Relaxed structures from a DFT study of interstitial O in amorphous In-Ga-Zn oxide (In:Ga:Zn = 4:2:3)

They can include metastable forms and reference structures, such as a clean host or a free molecule. Learned potentials proposed many of the starting structures, and made any amorphous part.

A periodic cell (Ga16In32O97Zn24, charge -1, net moment 1 μB), relaxed in HSE06:
169
Lattice="12.9333 0 0 0 12.9333 0 0 0 12.9333" pbc="T T T"
O 10.539 9.779 0.02
Zn 3.63 1.927 0.131
In 5.162 7.843 0.088
Zn 2.918 4.775 0.254
O 2.013 0.743 0.52
Ga 11.366 8.211 0.5
Zn 8.242 9.437 0.527
O 0.227 8.652 0.717
Ga 6.829 1.436 0.814
O 1.417 5.817 0.835
O 5.104 0.868 0.876
O 9.825 12.494 0.881
O 6.945 3.226 1.022
In 11.635 11.431 0.977
O 8.828 5.706 1.302
Zn 5.444 4.392 1.363
O 3.693 3.49 1.549
Zn 1.875 7.587 1.475
O 6.656 8.517 1.452
O 0.127 2.517 1.561
O 9.789 2.815 1.644
In 3.483 10.29 1.551
O 3.713 8.188 1.68
O 11.745 4.967 1.938
O 10.546 7.737 2.066
O 7.33 0.357 2.222
Zn 1.065 0.863 2.236
Ga 11.491 3.113 2.183
Zn 7.484 6.957 2.29
O 8.443 10.361 2.277
Ga 10.32 5.986 2.423
O 5.231 10.892 2.447
Ga 8.743 12.194 2.404
O 12.605 12.551 2.417
In 8.171 3.938 2.548
Zn 5.378 12.801 2.484
Zn 0.569 5.429 2.59
O 6.516 5.365 2.773
O 11.397 10.238 2.781
Zn 0.227 9.123 2.913
O 1.995 10.158 2.994
Ga 6.755 9.747 3.054
O 0.96 7.253 3.251
In 3.097 3.389 3.521
In 9.855 9.044 3.644
O 1.939 1.645 3.788
Zn 4.03 8.002 3.795
O 7.947 8.181 3.773
O 11.509 2.566 3.938
O 9.533 5.252 3.913
O 9.714 12.688 3.9
O 3.692 6.032 4.021
O 7.955 2.602 4.098
O 5.023 3.329 4.147
O 1.312 4.38 4.056
In 12.041 11.753 4.245
O 4.915 0.305 4.348
O 5.505 9.147 4.412
In 9.749 1.751 4.547
O 7.343 11.214 4.521
Zn 6.207 1.825 4.556
Zn 0.359 2.682 4.625
In 5.505 5.218 4.613
O 10.954 7.506 4.817
O 12.837 9.731 4.853
In 1.877 6.344 5.065
In 1.904 10.202 5.133
In 5.454 11.287 5.202
In 2.867 0.456 5.3
O 0.997 12.266 5.266
O 2.875 8.303 5.412
Ga 10.252 5.928 5.488
Zn 6.902 8.125 5.465
O 9.714 9.839 5.593
O 3.482 11.403 5.756
In 9.057 11.764 5.775
O 6.357 6.373 5.948
Ga 12.146 8.419 5.909
O 11.215 12.44 6.022
O 3.315 2.285 6.144
O 11.429 4.772 6.328
O 0.442 7.146 6.346
O 0.122 2.007 6.488
O 6.4 2.006 6.479
O 9.626 2.075 6.578
O 1.869 4.891 6.866
O 9.346 6.674 6.958
In 0.072 12.822 7.117
Ga 4.811 2.569 7.201
Zn 7.937 2.83 7.219
Zn 1.72 2.892 7.162
O 7.263 8.955 7.172
In 11.357 2.915 7.387
Zn 2.899 8.41 7.368
In 9.451 8.775 7.37
O 1.659 10.017 7.39
O 5.529 11.42 7.383
O 4.77 4.421 7.476
O 11.579 9.041 7.529
O 8.344 12.467 7.55
O 2.204 0.232 7.745
In 12.897 5.632 7.658
Zn 6.349 5.684 7.727
In 3.255 11.359 7.965
O 7.851 4.544 8.086
Ga 3.229 5.079 8.224
Ga 5.985 9.781 8.171
Zn 6.535 12.899 8.192
O 2.591 6.886 8.423
Zn 9.399 0.788 8.511
Ga 9.693 5.686 8.505
O 4.158 9.483 8.547
O 4.962 1.329 8.592
O 12.837 3.839 8.839
In 0.136 9.748 8.823
O 2.587 3.132 8.876
O 10.072 3.886 8.855
O 11.396 6.4 8.872
O 12.639 11.771 8.876
O 11.184 1.377 8.998
O 7.967 1.985 9.272
O 5.943 6.675 9.313
O 9.171 8.861 9.395
In 2.995 1.157 9.571
Ga 8.177 3.827 9.858
O 6.542 9.652 9.9
O 8.731 5.996 10.089
In 7.503 7.783 10.132
O 3.082 11.77 10.13
O 3.345 5.286 10.16
O 6.476 12.512 10.227
Ga 2.442 7.13 10.275
O 1.666 9.002 10.261
In 11.221 3.167 10.388
In 1.451 4.15 10.362
In 6.113 1.645 10.475
Zn 12.006 7.188 10.45
In 11.981 12.917 10.493
O 11.993 9.138 10.59
O 6.478 3.747 10.694
O 1.037 0.956 10.756
O 0.856 6.266 10.761
In 3.627 9.797 10.791
O 10.069 12.005 10.78
In 5.322 5.465 10.897
In 10.043 9.9 10.899
O 4.192 1.484 11.238
Ga 6.418 10.975 11.187
O 3.799 7.778 11.375
O 9.376 3.849 11.48
O 12.617 3.953 11.666
O 11.333 1.573 11.868
Zn 0.621 9.612 11.931
In 1.94 12.312 11.91
O 6.833 6.847 12.002
O 2.24 3.327 12.103
O 8.703 8.08 12.083
O 7.998 10.892 12.142
O 12.824 11.586 12.131
In 9.114 5.918 12.164
O 5.164 10.077 12.223
Ga 8.946 12.476 12.171
O 7.995 1.127 12.289
O 11.218 6.716 12.307
In 0.512 2.158 12.524
Zn 12.857 5.617 12.592
Zn 9.581 2.331 12.729
O 2.463 10.453 12.678
O 4.696 5.63 12.931

A periodic cell (Ga16In32O97Zn24, charge -2), relaxed in r2SCAN:
169
Lattice="12.9333 0 0 0 12.9333 0 0 0 12.9333" pbc="T T T"
Zn 3.657 1.89 0.131
O 4.59 5.568 0.061
In 5.176 7.703 0.139
O 10.659 9.85 0.066
Zn 9.864 1.54 0.313
Zn 2.861 4.706 0.288
O 2.024 0.732 0.507
Ga 11.375 8.21 0.463
Zn 8.362 9.345 0.542
O 0.255 8.623 0.708
O 5.13 0.794 0.838
Ga 6.843 1.439 0.807
O 1.375 5.776 0.832
O 9.837 12.579 0.881
In 11.632 11.505 0.95
O 6.881 3.214 1.111
O 8.804 5.705 1.327
Zn 5.394 4.384 1.414
Zn 1.873 7.564 1.424
O 6.695 8.485 1.448
In 3.563 10.267 1.455
O 0.164 2.567 1.552
O 3.661 3.401 1.567
O 3.716 8.144 1.689
O 9.823 2.723 1.819
O 11.731 4.98 1.931
O 10.54 7.755 2.038
Zn 1.107 0.907 2.24
O 7.345 0.4 2.27
Ga 11.543 3.142 2.252
Zn 7.488 6.936 2.339
O 8.474 10.357 2.263
Ga 8.763 12.202 2.349
Ga 10.304 6.006 2.421
O 12.614 12.631 2.393
O 5.256 10.895 2.497
Zn 5.397 12.81 2.499
In 8.169 3.928 2.573
Zn 0.55 5.446 2.596
O 6.497 5.363 2.81
Zn 0.252 9.159 2.84
O 11.42 10.279 2.767
O 2.034 10.171 2.923
Ga 6.788 9.727 3.032
O 0.976 7.27 3.225
In 3.114 3.43 3.571
In 9.883 9.064 3.618
Zn 4.045 7.96 3.737
O 1.957 1.66 3.803
O 7.973 8.182 3.786
O 9.544 5.246 3.922
O 9.724 12.693 3.882
O 11.574 2.577 3.998
O 3.715 5.967 3.995
O 1.284 4.388 4.054
O 7.967 2.648 4.215
O 5.06 3.306 4.181
In 12.04 11.787 4.212
O 4.948 0.305 4.374
O 5.517 9.093 4.381
Zn 6.241 1.802 4.537
O 7.351 11.179 4.519
In 9.792 1.759 4.568
Zn 0.406 2.681 4.686
In 5.532 5.202 4.687
O 10.968 7.5 4.787
O 12.842 9.743 4.808
In 1.89 6.354 5.029
In 1.915 10.19 5.068
In 5.44 11.215 5.159
O 1.007 12.269 5.228
In 2.88 0.467 5.318
O 2.914 8.295 5.366
Ga 10.268 5.933 5.5
Zn 6.917 8.145 5.469
O 9.739 9.828 5.583
O 3.484 11.383 5.731
In 9.069 11.754 5.742
Ga 12.127 8.457 5.88
O 6.472 6.374 5.96
O 11.211 12.459 6.017
O 3.294 2.329 6.138
O 11.469 4.809 6.339
O 0.478 7.229 6.313
O 0.123 1.98 6.523
O 6.393 1.965 6.521
O 9.673 2.106 6.625
O 1.967 4.937 6.775
O 9.353 6.679 6.972
In 0.092 12.796 7.094
Ga 4.762 2.627 7.22
Zn 7.978 2.877 7.169
Zn 1.668 2.974 7.195
O 7.227 9.039 7.154
Zn 2.857 8.395 7.323
O 4.821 4.482 7.407
In 9.421 8.791 7.386
O 1.628 10.015 7.351
O 5.53 11.489 7.4
In 11.41 2.971 7.489
O 11.555 9.061 7.508
O 8.314 12.545 7.477
In 0.036 5.728 7.637
O 2.228 0.218 7.702
Zn 6.492 0.248 7.671
Zn 6.42 5.756 7.763
In 3.254 11.331 7.94
O 7.854 4.518 8.106
Ga 3.267 5.131 8.182
Ga 5.977 9.838 8.204
O 2.49 6.897 8.41
Zn 9.401 0.805 8.484
Ga 9.756 5.73 8.543
O 4.143 9.448 8.456
O 4.971 1.305 8.568
O 0.113 3.888 8.65
O 2.713 3.13 8.831
In 0.118 9.718 8.818
O 10.164 3.948 8.918
O 11.45 6.482 8.859
O 12.645 11.764 8.863
O 11.129 1.427 9.129
O 7.971 1.972 9.304
O 5.904 6.751 9.278
O 8.986 9.073 9.352
In 2.968 1.144 9.542
Ga 8.1 3.848 9.893
O 8.723 6.122 10.026
O 6.266 9.677 10.026
O 3.335 5.302 10.114
O 3.155 11.727 10.107
In 7.457 7.847 10.225
O 1.661 8.981 10.246
In 1.443 4.131 10.309
Ga 2.412 7.112 10.285
In 6.086 1.621 10.43
Zn 12.006 7.166 10.504
In 11.94 12.867 10.492
O 6.354 3.728 10.61
O 11.972 9.13 10.594
O 9.956 12 10.643
O 1.053 0.94 10.701
In 10.918 3.085 10.652
O 6.753 12.521 10.668
O 0.848 6.234 10.797
In 3.653 9.737 10.762
In 5.295 5.504 10.908
In 9.985 9.844 10.976
O 4.175 1.377 11.231
O 3.801 7.737 11.377
Ga 6.322 10.882 11.432
O 9.187 3.941 11.491
O 12.576 3.89 11.584
Ga 8.468 12.522 11.593
Zn 0.601 9.613 11.922
In 1.963 12.3 11.871
O 11.394 1.454 12.001
O 6.739 6.721 11.954
O 8.894 8.195 11.994
O 2.25 3.302 12.051
O 12.832 11.604 12.078
In 8.987 6.015 12.153
O 7.987 10.829 12.226
O 11.234 6.678 12.323
O 8.085 1.216 12.357
O 5.04 10.043 12.437
In 0.536 2.135 12.504
Zn 12.811 5.529 12.598
O 2.413 10.419 12.631

A periodic cell (Ga16In32O97Zn24, charge -2), relaxed in HSE06:
169
Lattice="12.9333 0 0 0 12.9333 0 0 0 12.9333" pbc="T T T"
O 4.599 5.577 0.029
Zn 3.659 1.873 0.127
In 5.175 7.716 0.111
O 10.671 9.849 0.067
Zn 9.886 1.498 0.338
Zn 2.869 4.711 0.264
O 2.017 0.739 0.493
Ga 11.369 8.208 0.476
Zn 8.342 9.372 0.535
O 0.248 8.626 0.721
O 5.146 0.801 0.833
Ga 6.86 1.427 0.801
O 1.375 5.766 0.83
In 11.64 11.476 0.983
O 9.893 12.58 0.974
O 6.889 3.201 1.105
O 8.811 5.709 1.31
Zn 5.41 4.386 1.366
Zn 1.871 7.554 1.42
O 6.686 8.485 1.436
O 0.122 2.521 1.533
In 3.55 10.257 1.461
O 3.672 3.411 1.552
O 3.716 8.149 1.657
O 9.823 2.742 1.805
O 11.737 4.976 1.96
O 10.537 7.749 2.048
Zn 1.094 0.894 2.226
O 7.351 0.393 2.264
Ga 11.535 3.144 2.256
Zn 7.489 6.94 2.323
O 8.467 10.36 2.275
Ga 10.303 6 2.414
Ga 8.766 12.2 2.388
O 12.677 12.542 2.42
O 5.25 10.884 2.46
Zn 5.417 12.793 2.486
In 8.172 3.928 2.55
Zn 0.561 5.448 2.601
O 6.503 5.355 2.783
O 11.409 10.259 2.807
Zn 0.266 9.149 2.866
Ga 6.78 9.729 3.027
O 2.068 10.135 2.957
O 0.996 7.26 3.232
In 3.106 3.404 3.535
In 9.87 9.051 3.633
Zn 4.02 8.002 3.735
O 1.959 1.65 3.794
O 7.96 8.185 3.778
O 9.541 5.257 3.917
O 9.697 12.721 3.929
O 11.566 2.558 3.992
O 1.312 4.377 4.048
O 3.719 6.017 3.988
O 7.961 2.661 4.192
O 5.017 3.328 4.216
In 12.064 11.758 4.237
O 4.945 0.304 4.361
O 5.51 9.117 4.379
Zn 6.221 1.829 4.545
O 7.343 11.185 4.521
In 9.774 1.784 4.57
In 5.52 5.229 4.634
Zn 0.401 2.674 4.685
O 10.963 7.508 4.802
O 12.87 9.736 4.826
In 1.912 6.355 5.035
In 1.932 10.192 5.095
In 5.445 11.227 5.166
O 1.028 12.265 5.249
In 2.886 0.46 5.304
O 2.912 8.304 5.393
Ga 10.267 5.934 5.497
Zn 6.9 8.144 5.47
O 9.716 9.819 5.594
O 3.495 11.394 5.746
In 9.075 11.744 5.744
O 6.452 6.36 5.939
Ga 12.141 8.447 5.883
O 11.239 12.41 6.025
O 3.284 2.289 6.165
O 11.46 4.797 6.33
O 0.474 7.198 6.293
O 0.117 1.978 6.529
O 6.389 1.974 6.527
O 9.679 2.121 6.621
O 1.977 4.943 6.779
O 9.366 6.671 6.979
In 0.102 12.796 7.099
Ga 4.753 2.621 7.223
Zn 7.977 2.878 7.185
Zn 1.668 2.975 7.207
O 7.228 9.027 7.157
O 4.814 4.463 7.444
Zn 2.873 8.414 7.35
In 9.433 8.778 7.388
O 1.637 10.025 7.376
O 5.54 11.487 7.39
In 11.414 2.97 7.498
O 11.569 9.052 7.506
O 8.322 12.56 7.454
In 0.023 5.713 7.612
O 2.217 0.206 7.74
Zn 6.494 0.246 7.664
Zn 6.417 5.74 7.745
In 3.255 11.342 7.956
O 7.862 4.518 8.128
Ga 3.264 5.132 8.191
Ga 5.988 9.844 8.202
O 2.514 6.902 8.414
Zn 9.403 0.817 8.469
O 4.153 9.482 8.487
O 4.96 1.299 8.565
O 0.124 3.895 8.631
Ga 9.768 5.727 8.553
In 0.107 9.739 8.819
O 2.695 3.124 8.852
O 10.181 3.946 8.918
O 11.468 6.469 8.85
O 12.633 11.777 8.866
O 11.121 1.431 9.138
O 7.958 1.969 9.309
O 5.931 6.743 9.272
O 9.019 9.064 9.348
In 2.946 1.146 9.551
Ga 8.085 3.837 9.899
O 8.753 6.156 10.029
O 6.339 9.689 10
O 3.337 5.304 10.115
O 3.131 11.729 10.128
In 7.473 7.853 10.208
In 1.432 4.14 10.3
Ga 2.413 7.113 10.279
O 1.641 8.985 10.252
In 6.053 1.633 10.405
Zn 12.008 7.173 10.493
In 11.929 12.869 10.497
O 6.343 3.725 10.613
O 11.965 9.138 10.585
O 9.953 11.99 10.648
O 1.038 0.932 10.713
In 10.899 3.083 10.659
O 6.73 12.537 10.656
O 0.854 6.232 10.793
In 3.607 9.751 10.781
In 5.305 5.514 10.887
In 9.988 9.841 10.981
O 4.165 1.391 11.216
O 3.787 7.754 11.369
Ga 6.32 10.88 11.406
O 9.178 3.966 11.467
Ga 8.441 12.528 11.537
O 12.563 3.888 11.564
O 6.736 6.741 11.933
Zn 0.578 9.619 11.93
In 1.934 12.301 11.879
O 11.389 1.459 11.989
O 2.224 3.313 12.04
O 8.893 8.211 11.997
In 8.988 6.037 12.142
O 12.818 11.608 12.092
O 7.971 10.858 12.222
O 11.239 6.687 12.324
O 8.117 1.186 12.374
O 5.033 10.04 12.39
In 0.529 2.143 12.489
Zn 12.82 5.531 12.576
O 2.408 10.439 12.653

A periodic cell (Ga16In32O96Zn24), relaxed in r2SCAN:
168
Lattice="12.9333 0 0 0 12.9333 0 0 0 12.9333" pbc="T T T"
Zn 3.694 1.846 0.055
O 10.394 10.205 0.117
Zn 2.994 4.624 0.177
Ga 10.958 8.349 0.359
O 2.082 0.693 0.468
Zn 8.404 9.695 0.567
O 5.23 0.749 0.693
O 12.761 9.09 0.829
Ga 6.93 1.38 0.919
O 1.592 5.689 0.925
O 7.04 3.182 1.052
In 11.92 11.16 1.084
Zn 5.514 4.327 1.241
O 6.829 8.523 1.238
O 8.904 5.712 1.269
In 3.558 10.147 1.319
O 0.171 2.482 1.545
O 3.796 3.328 1.51
O 4.035 8.113 1.602
O 9.809 2.753 1.792
O 11.8 4.995 1.869
Zn 2.669 6.867 2.021
Ga 11.549 3.148 2.149
O 10.515 7.853 2.104
Zn 1.117 0.815 2.154
Zn 7.6 6.968 2.155
Ga 10.399 6.071 2.377
O 8.108 10.598 2.396
O 5.198 10.887 2.36
O 12.823 12.373 2.439
Zn 5.121 12.816 2.365
In 8.211 4.028 2.58
Zn 0.627 5.232 2.599
O 6.525 5.42 2.617
O 7.114 0.674 2.656
Zn 0.518 8.832 2.694
Ga 6.565 9.57 2.791
O 10.916 10.577 2.905
O 2.368 9.729 3.067
O 1.066 7.05 3.241
Ga 8.169 12.222 3.232
In 3.202 3.156 3.508
O 7.841 8.191 3.695
In 9.739 9.11 3.704
O 1.907 1.532 3.752
O 3.702 6.261 3.785
O 11.624 2.702 3.932
O 9.624 5.296 3.877
Zn 3.905 8.371 3.862
O 1.477 4.28 4.045
O 9.723 12.857 3.99
O 4.717 0.276 4.215
O 5.118 3.347 4.155
Zn 6.265 1.728 4.317
In 11.978 11.732 4.255
In 9.817 1.933 4.415
O 7.987 2.914 4.37
In 5.475 5.336 4.42
O 5.571 9.298 4.419
O 12.834 9.595 4.536
Zn 0.444 2.642 4.622
O 10.792 7.591 4.89
O 7.365 11.925 4.893
In 1.942 6.285 5.076
In 5.42 11.338 5.139
In 1.822 10.13 5.165
In 2.791 0.369 5.297
O 0.942 12.17 5.288
Ga 10.226 5.944 5.519
Zn 6.895 8.128 5.46
O 2.882 8.245 5.532
O 9.422 9.955 5.632
O 3.444 11.313 5.746
O 6.479 6.308 5.827
Ga 12.146 8.438 5.812
O 3.293 2.273 6.009
In 9.216 11.98 6.044
O 11.277 12.353 6.121
O 0.413 7.153 6.243
O 6.356 1.784 6.308
O 11.424 4.852 6.411
O 0.12 1.998 6.485
O 9.683 2.036 6.497
Zn 7.96 2.936 6.569
O 1.889 4.883 6.773
Ga 4.825 2.606 7.011
O 9.293 6.626 7.034
Zn 1.728 2.907 7.054
O 7.158 8.89 7.225
In 0.081 12.83 7.181
O 4.715 4.438 7.283
In 9.403 8.788 7.345
In 11.349 2.955 7.393
O 11.536 9.131 7.4
O 1.55 9.989 7.387
O 5.495 11.491 7.371
Zn 2.78 8.357 7.456
Zn 6.485 0.24 7.612
Zn 6.419 5.542 7.594
O 2.217 0.24 7.67
In 0.07 5.728 7.69
O 8.3 12.572 7.764
In 3.2 11.321 7.93
O 7.537 4.039 8.029
Ga 3.224 5.036 8.188
Ga 5.918 9.846 8.151
O 2.315 6.796 8.431
O 4.978 1.396 8.479
O 4.091 9.449 8.482
Ga 9.908 5.809 8.589
Zn 9.428 0.792 8.732
O 2.551 3.168 8.786
In 0.015 9.728 8.846
O 12.801 3.936 8.862
O 10.006 3.959 8.857
O 11.538 6.576 8.927
O 12.653 11.783 8.938
O 11.22 1.472 9.014
O 5.878 6.606 9.082
O 9.071 8.91 9.374
In 2.929 1.194 9.481
Ga 8.207 3.717 9.803
O 8.183 1.751 9.943
In 7.392 7.765 9.898
O 6.328 9.672 9.938
O 8.694 6.01 9.966
O 3.372 5.265 10.097
O 3.115 11.733 10.073
Ga 2.42 7.087 10.297
O 1.588 8.951 10.254
In 6.005 1.696 10.352
In 11.211 3.245 10.438
In 1.435 4.167 10.36
In 11.916 0 10.532
O 9.9 12.137 10.462
Zn 12.076 7.22 10.617
O 1.039 0.973 10.673
O 6.495 3.723 10.67
O 11.877 9.2 10.655
In 3.584 9.747 10.725
O 6.606 12.591 10.678
In 5.373 5.464 10.795
O 0.899 6.249 10.912
In 9.875 9.986 10.951
O 4.134 1.393 11.142
O 3.869 7.744 11.247
Ga 6.318 10.884 11.339
Ga 8.371 12.75 11.311
O 9.403 3.917 11.534
O 12.656 3.977 11.725
O 6.847 6.825 11.751
In 1.93 12.299 11.808
O 11.352 1.601 11.904
Zn 0.544 9.606 11.93
O 2.296 3.237 12.023
O 8.037 10.886 11.99
In 9.059 6.054 12.086
O 12.818 11.655 12.084
O 9.233 8.188 12.3
O 5.032 10.044 12.341
O 11.357 6.709 12.396
In 0.531 2.132 12.485
O 2.355 10.391 12.595
Zn -0.001 5.629 12.747
O 8.363 0.874 12.805
Zn 9.611 2.38 12.782
O 4.708 5.544 12.868
In 5.291 7.728 12.877
